Relaxed structures from a DFT study of interstitial H near the interface of HfO2 on Si(001)

They can include metastable forms and reference structures, such as a clean host or a free molecule. Learned potentials proposed many of the starting structures, and made any amorphous part.

A periodic cell (H5Hf39O90Si104, net moment 1 μB), relaxed in HSE06:
238
Lattice="10.8885 0 0 0 10.8885 0 -0.3885 -0.5417 31.6355" pbc="T T T"
O 1.352 9.345 0.186
O 1.202 4.13 0.307
Si 7.649 8.383 0.396
Si 0.18 10.471 0.411
Si 5.384 10.715 0.449
Si 2.42 3.062 0.558
Si 5.851 4.958 0.74
Si -0.005 5.175 0.666
Si 2.41 8.216 0.713
Si 7.467 3.172 0.772
Si 1.252 1.303 1.694
Si 9.344 9.468 1.703
Si 6.557 1.328 1.87
Si 9.324 4.019 1.95
Si 3.995 4.09 1.94
Si 6.712 6.787 1.905
Si 3.949 9.497 1.896
Si 1.156 6.735 1.981
Si 8.035 -0.032 3.123
Si 2.568 0.006 3.191
Si 10.747 2.591 3.161
Si 5.299 8.112 3.24
Si 10.642 8.139 3.209
Si 5.234 2.645 3.298
Si 2.605 5.429 3.279
Si 8.066 5.465 3.307
Si 1.216 4.002 4.541
Si 1.173 9.507 4.527
Si 6.686 9.501 4.535
Si 3.894 1.301 4.641
Si 9.374 1.289 4.551
Si 6.647 4.049 4.581
Si 3.93 6.788 4.632
Si 9.401 6.793 4.666
Si 5.311 -0.06 5.926
Si 10.714 -0.054 5.928
Si 8.024 2.673 5.912
Si 10.778 5.384 5.932
Si 2.535 8.152 5.924
Si 2.549 2.682 5.964
Si 5.286 5.394 5.958
Si 8.004 8.157 5.952
Si 1.178 1.317 7.284
Si 6.66 1.314 7.292
Si 3.928 4.032 7.33
Si 9.386 4.039 7.27
Si 1.222 6.756 7.311
Si 6.647 6.779 7.285
Si 3.923 9.485 7.276
Si 9.368 9.49 7.323
Si 2.562 -0.033 8.612
Si 10.737 2.691 8.642
Si 8.024 5.413 8.608
Si 5.262 8.107 8.636
Si 8.005 -0.042 8.682
Si 5.306 2.658 8.676
Si 2.577 5.4 8.691
Si 10.727 8.111 8.663
Si 3.91 1.28 10.011
Si 9.408 1.324 10.005
Si 1.208 4.021 10.04
Si 6.702 4.055 9.985
Si 3.957 6.748 10.045
Si 9.373 6.73 10.014
Si 6.623 9.443 10.007
Si 1.235 9.481 9.979
Si -0.101 -0.029 11.33
Si 8.113 2.743 11.339
Si 7.963 8.057 11.349
Si 5.221 -0.135 11.363
Si 2.576 2.654 11.4
Si 5.326 5.363 11.386
Si 10.742 5.396 11.396
Si 2.57 8.126 11.357
H 5.461 2.52 11.578
Si 6.392 1.596 12.468
Si 9.33 9.514 12.556
Si 3.932 4.036 12.746
Si 1.223 6.782 12.718
Si 1.202 1.32 12.787
Si 9.397 4.063 12.805
Si 6.627 6.719 12.799
Si 3.871 9.452 12.796
Si 7.937 0.088 13.727
Si 10.662 8.171 13.939
Si 2.622 5.433 14.084
Si 5.215 8.067 14.137
Si 2.543 -0.031 14.186
Si -0.11 2.724 14.17
Si 5.238 2.728 14.204
Si 7.996 5.366 14.197
Si 6.648 9.637 15.098
Si 9.205 1.33 15.245
Si 9.451 6.786 15.39
Si 1.099 9.428 15.407
Si 1.303 4.112 15.515
Si 3.937 1.31 15.583
Si 6.598 4.044 15.626
Si 3.905 6.727 15.629
Si 8.091 8.382 16.391
Si 10.296 -0.272 16.526
Si 1.965 7.631 16.64
Si 5.537 -0.002 16.74
Si 0.315 5.883 16.707
Si 7.681 2.293 16.766
Si 2.901 2.989 16.895
Si 5.134 5.225 17.101
O 9.152 9.508 17.17
O 6.635 1.11 17.3
O 6.939 7.723 17.283
O 4.029 4.036 17.565
O 10.567 0.439 17.987
H 8.409 2.798 17.953
H 2.156 8.072 18.039
O 4.994 9.911 17.956
O -0.049 5.434 18.212
O 2.339 2.355 18.29
O 5.729 5.792 18.518
Hf 5.966 8.017 19.023
Hf 9.215 10.243 19.289
Hf 0.981 1.41 19.446
O 7.716 8.981 19.399
O 1.663 10.316 19.524
O 3.899 7.911 19.57
Hf 3.668 10.017 19.702
O 10.557 2.849 19.776
O 8.068 0.897 19.886
O 4.316 1.079 19.938
O 8.566 6.156 19.853
O 5.956 3.027 20.045
Hf 10.101 4.867 19.962
Hf 3.923 3.186 20.209
O 10.1 8.765 20.294
O 2.471 4.581 20.489
Hf 6.819 4.971 20.455
O 8.493 3.784 20.649
O 5.482 9.747 20.613
O 6.51 7.141 20.736
O 10.475 0.391 20.759
Hf 6.23 0.915 20.778
O 2.071 1.99 21.053
O 4.803 5.076 21.051
Hf 3.328 6.634 21.135
Hf 8.372 7.862 21.168
Hf 9.199 2.018 21.372
O 0.331 5.287 21.541
Hf 0.841 9.592 21.465
O 1.505 7.66 21.572
O 2.929 10.088 21.62
O 7.613 9.893 21.888
O 7.307 1.942 22.19
O 4.019 2.903 22.238
Hf 1.651 3.824 22.282
O 4.409 7.689 22.322
O 9.129 6.368 22.42
O 6.889 4.953 22.498
O 5.229 0.485 22.641
O -0.234 2.831 22.552
Hf 3.181 0.879 22.736
O 10.177 8.75 22.841
Hf 5.695 9.124 22.751
O 3.028 5.459 22.931
Hf 0.15 6.779 22.997
Hf 5.002 4.548 23.223
O 7.409 7.972 23.247
O 1.071 -0.231 23.254
O 9.225 0.771 23.395
O 2.026 2.269 23.671
Hf 8.61 9.765 23.715
Hf 7.832 6.019 24.023
Hf 0.201 1.491 24.084
Hf 6.767 1.5 24.1
O 0.86 5.059 24.059
O 1.626 7.744 24.344
O 5.946 3.248 24.4
O 6.668 10.368 24.419
O 3.303 -0.244 24.486
O 5.733 6 24.519
O 9.929 6.661 24.84
O 4.974 8.596 24.757
Hf 2.607 6.011 24.948
O 3.66 4.266 25.085
O 8.545 4.427 25.225
Hf 1.658 9.594 25.259
O 0.245 2.868 25.541
O 5.128 1.339 25.608
O 8.854 9.618 25.705
O 0.73 0.415 25.786
O 7.98 1.522 25.768
Hf 10.514 4.812 25.771
O 7.653 7.051 25.846
Hf 4.786 10.277 25.893
Hf 5.68 7.262 26.106
Hf 4.388 3.013 26.393
O 1.412 5.672 26.548
O 3.659 6.839 26.491
Hf 9.416 7.78 26.57
O 0.344 8.731 26.724
O 3.057 9.501 26.778
Hf 7.812 3.29 26.869
O 5.95 4.179 26.908
O 6.226 9.194 27.052
Hf 8.023 -0.132 27.319
O 2.523 2.701 27.343
Hf 0.494 1.833 27.358
O 9.791 3.395 27.363
O 9.903 6 27.515
O 9.835 0.501 27.865
O 4.511 0.311 27.951
O 7.124 1.698 28.039
Hf 2.344 6.659 28.122
O 6.116 6.73 28.124
O 8.913 8.909 28.214
O 1.446 0.221 28.547
O 7.835 4.326 28.747
O 3.688 5.28 28.686
Hf -0.059 9.728 28.69
O 4.745 2.942 28.773
Hf 3.13 9.928 28.795
Hf 5.861 4.88 28.895
Hf 10.108 4.63 29.028
O 1.652 8.458 28.983
O 0.547 2.978 29.088
O 6.948 -0.451 29.185
Hf 2.521 3.612 29.165
O 1.218 5.36 29.186
Hf 6.366 8.478 29.185
Hf 5.65 1.157 29.282
O 4.388 8.455 29.259
O 7.488 7.365 30.504
O 10.242 10.23 30.529
O 4.47 -0.016 30.674
O 2.779 2.429 30.756
O 5.385 4.832 30.815
H 7.296 2.29 30.932
O 9.797 5.098 30.927
H 2.673 6.999 31.193
O 6.106 9.022 31.607

A periodic cell (H9Hf78O180Si208, charge +1), relaxed in HSE06:
475
Lattice="10.8885 10.8885 0 -10.8885 10.8885 0 -0.3885 -0.5417 31.6355" pbc="T T T"
O 1.335 9.359 0.184
O 1.335 20.248 0.184
O 1.183 4.141 0.308
O 1.182 15.03 0.309
Si -3.25 8.398 0.398
Si 7.639 8.398 0.399
Si 0.164 10.486 0.404
Si -5.518 10.726 0.445
Si 5.372 10.726 0.446
Si 0.165 21.375 0.405
Si 2.403 3.076 0.555
Si 2.402 13.965 0.556
Si -0.022 5.19 0.66
Si 2.394 8.229 0.706
Si -5.055 15.861 0.735
Si 5.834 15.861 0.734
Si -0.022 16.079 0.661
Si 2.394 19.118 0.707
Si -3.444 14.075 0.765
Si 7.445 14.076 0.766
Si 1.234 1.318 1.684
Si -1.559 9.488 1.699
Si 9.33 9.489 1.7
Si 1.233 12.206 1.683
Si -1.585 4.037 1.939
Si 3.973 4.107 1.933
Si -4.196 6.803 1.896
Si 6.694 6.802 1.898
Si -6.958 9.513 1.886
Si 3.93 9.513 1.886
Si -4.353 12.233 1.865
Si 6.536 12.234 1.866
Si -1.586 14.925 1.939
Si 3.973 14.996 1.932
Si 1.137 6.752 1.973
Si 1.137 17.64 1.973
Si -2.872 10.875 3.12
Si 8.018 10.876 3.12
Si -0.16 2.609 3.15
Si -5.607 8.131 3.232
Si 5.281 8.13 3.231
Si -0.264 8.159 3.204
Si -8.34 10.912 3.182
Si 2.548 10.912 3.181
Si -0.161 13.497 3.15
Si -0.262 19.048 3.205
Si 2.586 5.447 3.274
Si -2.844 5.483 3.296
Si -5.674 13.554 3.293
Si 5.215 13.557 3.293
Si 2.587 16.336 3.274
Si -2.842 16.369 3.3
Si 1.191 4.021 4.528
Si -4.223 9.52 4.525
Si 1.152 9.531 4.515
Si 6.665 9.522 4.524
Si -1.533 12.198 4.542
Si 9.357 12.199 4.543
Si 1.191 14.909 4.526
Si 1.156 20.418 4.517
Si 3.909 6.813 4.621
Si -7.019 12.212 4.632
Si 3.868 12.215 4.629
Si -4.263 14.96 4.572
Si 6.625 14.965 4.57
Si 3.91 17.702 4.622
Si -1.513 6.814 4.654
Si -1.509 17.701 4.655
Si -0.138 5.402 5.919
Si 5.264 5.421 5.947
Si -2.909 8.176 5.945
Si 2.511 8.176 5.912
Si 7.983 8.178 5.942
Si -5.601 10.848 5.915
Si -0.192 10.856 5.923
Si 5.288 10.853 5.91
Si 10.7 10.856 5.923
Si -2.888 13.582 5.901
Si 8.003 13.59 5.897
Si -0.131 16.292 5.921
Si 5.266 16.312 5.949
Si 2.515 19.065 5.917
Si 2.519 2.701 5.954
Si 2.519 13.593 5.954
Si 1.159 1.335 7.285
Si -1.523 4.056 7.261
Si 3.897 4.061 7.304
Si -4.261 6.8 7.284
Si 1.189 6.782 7.287
Si 6.626 6.803 7.276
Si -6.981 9.504 7.267
Si -1.543 9.511 7.308
Si 3.901 9.512 7.257
Si 9.348 9.511 7.306
Si -4.251 12.222 7.276
Si 1.157 12.226 7.282
Si 6.633 12.237 7.266
Si -1.521 14.942 7.253
Si 3.895 14.953 7.304
Si 1.201 17.666 7.295
Si -0.182 2.704 8.642
Si -2.88 5.432 8.603
Si -5.639 8.138 8.637
Si -0.188 8.133 8.649
Si 5.244 8.145 8.622
Si -8.342 10.868 8.611
Si 2.543 10.872 8.61
Si 7.988 10.891 8.646
Si -5.62 13.573 8.644
Si -0.185 13.595 8.64
Si 5.27 13.585 8.644
Si -2.879 16.322 8.59
Si -0.178 19.024 8.649
Si 2.533 5.421 8.661
Si -2.908 10.867 8.667
Si 2.553 16.317 8.678
Si -4.227 14.97 9.945
Si -1.533 1.358 10.006
Si 1.173 4.048 10.023
Si -4.237 4.087 9.958
Si -6.958 6.78 10.028
Si -1.541 6.759 10.006
Si 3.895 6.799 9.996
Si -9.68 9.504 9.976
Si -4.292 9.492 10.007
Si 1.197 9.511 9.968
Si 6.577 9.537 9.969
Si -7.005 12.211 9.995
Si -1.535 12.244 10
Si 3.874 12.226 9.987
Si 1.173 14.939 10.017
Si -1.536 17.64 9.995
Si -0.136 -0.008 11.325
Si -2.879 2.759 11.33
Si 5.239 5.363 11.304
Si -2.948 8.089 11.343
Si 7.967 8.158 11.276
Si -0.146 10.882 11.327
Si -2.892 13.632 11.332
Si 2.536 2.672 11.377
Si -5.588 5.398 11.364
Si -0.178 5.412 11.389
Si -8.33 8.156 11.352
Si 2.537 8.162 11.351
Si -5.67 10.849 11.365
Si 5.214 10.877 11.361
Si 2.533 13.573 11.382
Si -0.162 16.314 11.391
Si 6.383 6.966 12.546
Si -1.541 9.488 12.572
Si 9.351 9.503 12.587
Si -4.312 12.303 12.611
Si 6.574 12.327 12.607
Si 3.921 4.023 12.718
Si 1.227 6.771 12.705
Si 3.933 14.92 12.705
Si 1.249 17.657 12.712
Si 1.188 1.323 12.777
Si -1.532 4.062 12.777
Si -4.264 6.727 12.784
Si -7.011 9.485 12.776
Si 3.837 9.532 12.755
Si 1.184 12.213 12.773
Si -1.484 14.905 12.751
H -3.638 17.015 13.618
Si -2.907 10.924 13.797
Si 7.977 10.944 13.793
Si -0.208 8.145 13.944
Si -0.196 19.026 13.939
Si -0.138 2.725 14.146
Si 2.624 5.408 14.071
Si -5.667 8.08 14.117
Si 5.145 8.153 14.143
Si -5.616 13.571 14.111
Si 5.265 13.588 14.115
Si 2.647 16.298 14.081
Si -2.897 5.371 14.189
Si -8.351 10.858 14.175
Si 2.518 10.876 14.187
Si -0.118 13.597 14.176
Si -2.662 16.038 14.427
Si -4.218 9.586 15.137
Si 6.677 9.599 15.133
Si -1.651 1.321 15.286
Si -1.651 12.191 15.291
Si -1.429 6.767 15.394
Si -9.776 9.418 15.412
Si 1.112 9.413 15.41
Si 1.293 4.088 15.492
Si -6.928 12.189 15.544
Si 3.961 12.195 15.537
Si 1.314 14.985 15.506
Si -1.362 17.679 15.466
Si -4.299 4.026 15.582
Si -6.954 6.717 15.608
Si 3.906 6.707 15.602
Si -4.312 14.85 15.646
Si -2.785 8.342 16.426
Si 8.091 8.347 16.434
Si 10.314 10.596 16.549
Si 1.977 7.608 16.631
Si -0.567 10.584 16.556
Si 2.018 18.521 16.636
Si 0.323 5.858 16.7
Si -5.351 10.852 16.738
Si 5.54 10.875 16.735
Si 0.391 16.756 16.75
Si -3.207 13.126 16.801
Si 7.673 13.181 16.758
Si 2.895 2.959 16.862
Si 2.911 13.845 16.874
Si 5.126 5.209 17.098
Si 5.14 16.086 17.091
O -1.717 9.479 17.189
O 9.159 9.489 17.18
O -3.917 7.658 17.323
O 6.954 7.656 17.312
O -4.254 11.952 17.324
O 6.627 11.998 17.287
O 4.012 4.024 17.513
O 4.026 14.902 17.533
O -5.913 9.884 17.946
O 4.988 9.906 17.946
O -0.303 0.405 18.011
H -2.521 2.829 17.952
H 2.2 8.035 18.029
O -0.301 11.296 18.013
H -2.509 13.679 17.984
H 2.226 18.973 18.027
O 2.328 2.304 18.239
O -0.033 5.408 18.204
O 2.333 13.194 18.249
O 0.012 16.306 18.245
O -5.166 5.751 18.514
O 5.707 5.761 18.516
Hf -4.916 7.991 19.039
Hf 5.971 7.997 19.045
Hf -1.661 10.223 19.308
Hf 9.226 10.226 19.307
O -3.168 8.969 19.407
O 7.726 8.962 19.397
Hf 1.001 1.395 19.454
O -9.213 10.297 19.537
O 1.676 10.296 19.534
Hf 0.998 12.284 19.457
O -6.981 7.889 19.578
O 3.908 7.896 19.574
Hf -7.21 10 19.711
Hf 3.679 10.005 19.709
O -0.313 2.832 19.777
O -0.318 13.72 19.778
O -2.308 17.018 19.849
O -2.307 6.137 19.856
O -2.801 11.775 19.891
O 8.082 11.775 19.884
O -6.549 11.948 19.942
O 4.334 11.952 19.941
Hf -0.773 4.849 19.962
O -4.908 13.9 20.046
Hf -0.769 15.736 19.983
O 5.976 13.896 20.051
Hf -6.933 14.055 20.25
Hf 3.948 14.058 20.239
O -0.778 8.744 20.308
O -0.777 19.633 20.306
O 2.495 4.561 20.494
Hf -4.053 4.946 20.462
O 2.49 15.45 20.497
Hf -4.049 15.831 20.471
O -5.395 9.719 20.612
O 5.498 9.723 20.607
O -2.376 3.768 20.654
O -4.367 7.11 20.735
O 6.524 7.111 20.736
O -2.374 14.655 20.674
O -0.399 0.376 20.768
O -0.396 11.262 20.77
Hf -4.637 11.764 20.788
Hf 6.247 11.781 20.781
O 4.823 5.055 21.069
Hf 3.341 6.617 21.143
O -8.79 12.869 21.054
O 2.095 12.868 21.057
O 4.821 15.943 21.064
Hf 3.339 17.504 21.144
Hf -2.507 7.842 21.171
Hf -2.503 18.733 21.172
Hf -1.674 2.002 21.379
Hf -1.675 12.884 21.389
O 0.346 5.277 21.537
Hf -10.032 9.577 21.475
Hf 0.857 9.578 21.475
O 1.523 7.645 21.578
O -7.943 10.07 21.63
O 2.947 10.072 21.627
O 0.351 16.163 21.552
O 1.522 18.534 21.58
O -3.27 9.894 21.889
O 7.631 9.882 21.882
O -3.574 12.809 22.198
O 7.319 12.812 22.193
Hf 1.658 3.815 22.288
O -6.463 7.67 22.327
O 4.427 7.673 22.323
O -6.836 13.766 22.261
O 4.045 13.77 22.257
Hf 1.666 14.701 22.296
O -1.745 6.357 22.422
O -1.743 17.244 22.419
O -3.981 4.938 22.504
O -3.981 15.823 22.511
O -0.22 2.822 22.553
O -5.651 11.345 22.647
O 5.242 11.349 22.641
O -0.215 13.707 22.555
Hf 3.194 11.749 22.748
Hf -5.187 9.11 22.764
Hf 5.707 9.112 22.759
Hf -7.698 11.747 22.751
O 3.04 5.444 22.935
O -0.696 8.741 22.85
O 3.042 16.331 22.939
O -0.693 19.629 22.851
Hf 0.162 6.77 23
Hf 0.165 17.659 23.006
O -3.466 7.965 23.24
O 7.425 7.962 23.242
Hf -5.87 15.427 23.24
Hf 5.021 15.426 23.236
O 1.09 10.649 23.258
O -9.8 10.653 23.256
O -1.641 11.648 23.39
O 9.243 11.65 23.392
O 2.038 2.262 23.672
Hf -2.266 9.757 23.716
Hf 8.625 9.756 23.716
O 2.042 13.146 23.678
Hf -3.041 6.011 24.027
Hf -3.04 16.9 24.028
Hf 0.214 1.483 24.089
O 0.87 5.049 24.059
Hf -4.118 12.378 24.109
Hf 0.216 12.369 24.091
Hf 6.778 12.379 24.105
O 0.874 15.937 24.067
O 1.637 7.735 24.346
O -4.205 10.357 24.429
O 6.687 10.357 24.419
O -4.921 14.134 24.424
O 5.971 14.133 24.414
O 1.638 18.622 24.35
O -5.14 5.995 24.521
O 5.748 5.996 24.521
O -7.578 10.631 24.496
O 3.314 10.631 24.492
O -0.948 6.653 24.841
O -5.905 8.589 24.761
O 4.987 8.59 24.758
O -0.949 17.542 24.842
Hf 2.618 6.003 24.952
Hf 2.621 16.889 24.956
O 3.674 4.259 25.089
O 3.676 15.145 25.092
O -2.332 4.421 25.225
O -2.331 15.31 25.226
Hf -9.223 9.582 25.27
Hf 1.667 9.583 25.267
O 0.258 2.861 25.543
O 0.257 13.749 25.545
O -5.758 12.217 25.603
O 5.135 12.218 25.601
O -2.016 9.614 25.704
O 8.871 9.613 25.705
Hf -0.364 4.805 25.773
O -3.223 7.049 25.844
O -10.149 11.295 25.79
O 0.743 11.295 25.792
O -2.895 12.404 25.764
O 7.994 12.403 25.765
Hf -0.362 15.693 25.776
O -3.224 17.936 25.847
Hf -6.096 10.268 25.902
Hf 4.793 10.27 25.899
Hf -5.198 7.254 26.109
Hf 5.69 7.256 26.108
Hf -6.489 13.894 26.396
Hf 4.398 13.89 26.399
O 1.422 5.665 26.549
O -7.218 6.835 26.493
O 3.668 6.837 26.489
Hf -1.462 7.774 26.572
O 1.423 16.555 26.553
Hf -1.464 18.663 26.574
O 0.358 8.719 26.731
O 0.356 19.609 26.733
O -7.825 9.493 26.787
O 3.066 9.494 26.784
Hf -3.071 3.287 26.864
O -4.933 4.176 26.91
Hf -3.071 14.176 26.865
O -4.933 15.067 26.912
O -4.653 9.188 27.054
O 6.237 9.191 27.052
O 2.532 2.697 27.344
Hf -2.855 10.752 27.315
Hf 8.034 10.753 27.316
O 2.531 13.584 27.346
Hf 0.503 1.829 27.361
O -1.091 3.39 27.362
Hf 0.502 12.717 27.363
O -1.092 14.279 27.364
O -0.977 5.993 27.514
O -0.977 16.882 27.515
O -1.045 0.497 27.864
O -6.371 11.197 27.948
O 4.517 11.2 27.947
O -1.046 11.385 27.864
O -3.762 12.582 28.029
O 7.127 12.583 28.03
O -4.761 6.728 28.124
Hf 2.349 6.66 28.121
O 6.127 6.729 28.124
Hf 2.351 17.55 28.125
O -1.967 8.905 28.212
O 8.92 8.905 28.214
O -9.438 11.108 28.552
O 1.451 11.107 28.553
O -3.047 4.321 28.745
O 3.694 5.281 28.679
Hf -0.053 9.725 28.693
O -3.048 15.21 28.746
O 3.694 16.169 28.683
Hf -0.053 20.614 28.694
Hf -7.753 9.929 28.803
Hf 3.137 9.929 28.8
O -6.137 13.83 28.778
O 4.751 13.83 28.778
Hf -5.02 4.879 28.893
Hf -5.02 15.769 28.894
Hf -0.775 4.628 29.026
O -9.231 8.46 28.993
O 1.66 8.459 28.991
Hf -0.775 15.516 29.027
O 0.554 2.979 29.087
O 0.554 13.867 29.088
Hf 2.527 3.616 29.161
O 1.224 5.362 29.187
Hf -4.518 8.479 29.182
Hf 6.373 8.479 29.182
O -3.933 10.437 29.185
O 6.955 10.438 29.185
Hf 2.527 14.505 29.163
O 1.224 16.251 29.19
O -6.495 8.453 29.259
O 4.396 8.457 29.261
Hf -5.23 12.045 29.278
Hf 5.659 12.045 29.279
O -3.401 7.377 30.51
O 7.487 7.377 30.511
O -0.66 10.243 30.522
O 10.228 10.244 30.524
O -6.429 10.877 30.666
O 4.462 10.879 30.667
O -5.509 4.847 30.811
O -8.113 13.332 30.762
O 2.775 13.332 30.763
O -5.511 15.737 30.812
O -1.102 5.111 30.919
H -3.616 13.194 30.925
H 7.272 13.194 30.925
O -1.103 16.001 30.921
H 2.656 7.011 31.188
H 2.656 17.9 31.188
O -4.792 9.036 31.613
O 6.098 9.036 31.615
